Relaxed crystal structures

NiRhIn2 (Fm-3m), relaxed in r2SCAN:
{"group": "Fm-3m", "cell": {"a": 6.338}, "sites": [["Ni", "4a", 0, 0, 0], ["Rh", "4b", 0.5, 0.5, 0.5], ["In", "8c", 0.25, 0.25, 0.25]]}

RhPdIn2 (Fm-3m), relaxed in r2SCAN:
{"group": "Fm-3m", "cell": {"a": 6.472}, "sites": [["Pd", "4a", 0, 0, 0], ["Rh", "4b", 0.5, 0.5, 0.5], ["In", "8c", 0.25, 0.25, 0.25]]}

RhPdIn2 (P4/mmm), relaxed in r2SCAN:
{"group": "P4/mmm", "cell": {"a": 3.155, "c": 6.813}, "sites": [["Rh", "1a", 0, 0, 0], ["Pd", "1b", 0, 0, 0.5], ["In", "2h", 0.5, 0.5, 0.2442]]}

RhIrIn2 (P4/mmm), relaxed in PBE:
{"group": "P4/mmm", "cell": {"a": 3.139, "c": 6.935}, "sites": [["Rh", "1a", 0, 0, 0], ["Ir", "1b", 0, 0, 0.5], ["In", "2h", 0.5, 0.5, 0.2473]]}

RhIrIn2 (P4/mmm), relaxed in r2SCAN:
{"group": "P4/mmm", "cell": {"a": 3.113, "c": 6.85}, "sites": [["Rh", "1a", 0, 0, 0], ["Ir", "1b", 0, 0, 0.5], ["In", "2h", 0.5, 0.5, 0.2471]]}

CoRhIn2 (P4/mmm), relaxed in PBE:
{"group": "P4/mmm", "cell": {"a": 3.185, "c": 6.396}, "sites": [["Rh", "1a", 0, 0, 0], ["Co", "1b", 0, 0, 0.5], ["In", "2h", 0.5, 0.5, 0.2586]]}

RhIrIn2 (Fm-3m), relaxed in r2SCAN:
{"group": "Fm-3m", "cell": {"a": 6.43}, "sites": [["Rh", "4a", 0, 0, 0], ["Ir", "4b", 0.5, 0.5, 0.5], ["In", "8c", 0.25, 0.25, 0.25]]}
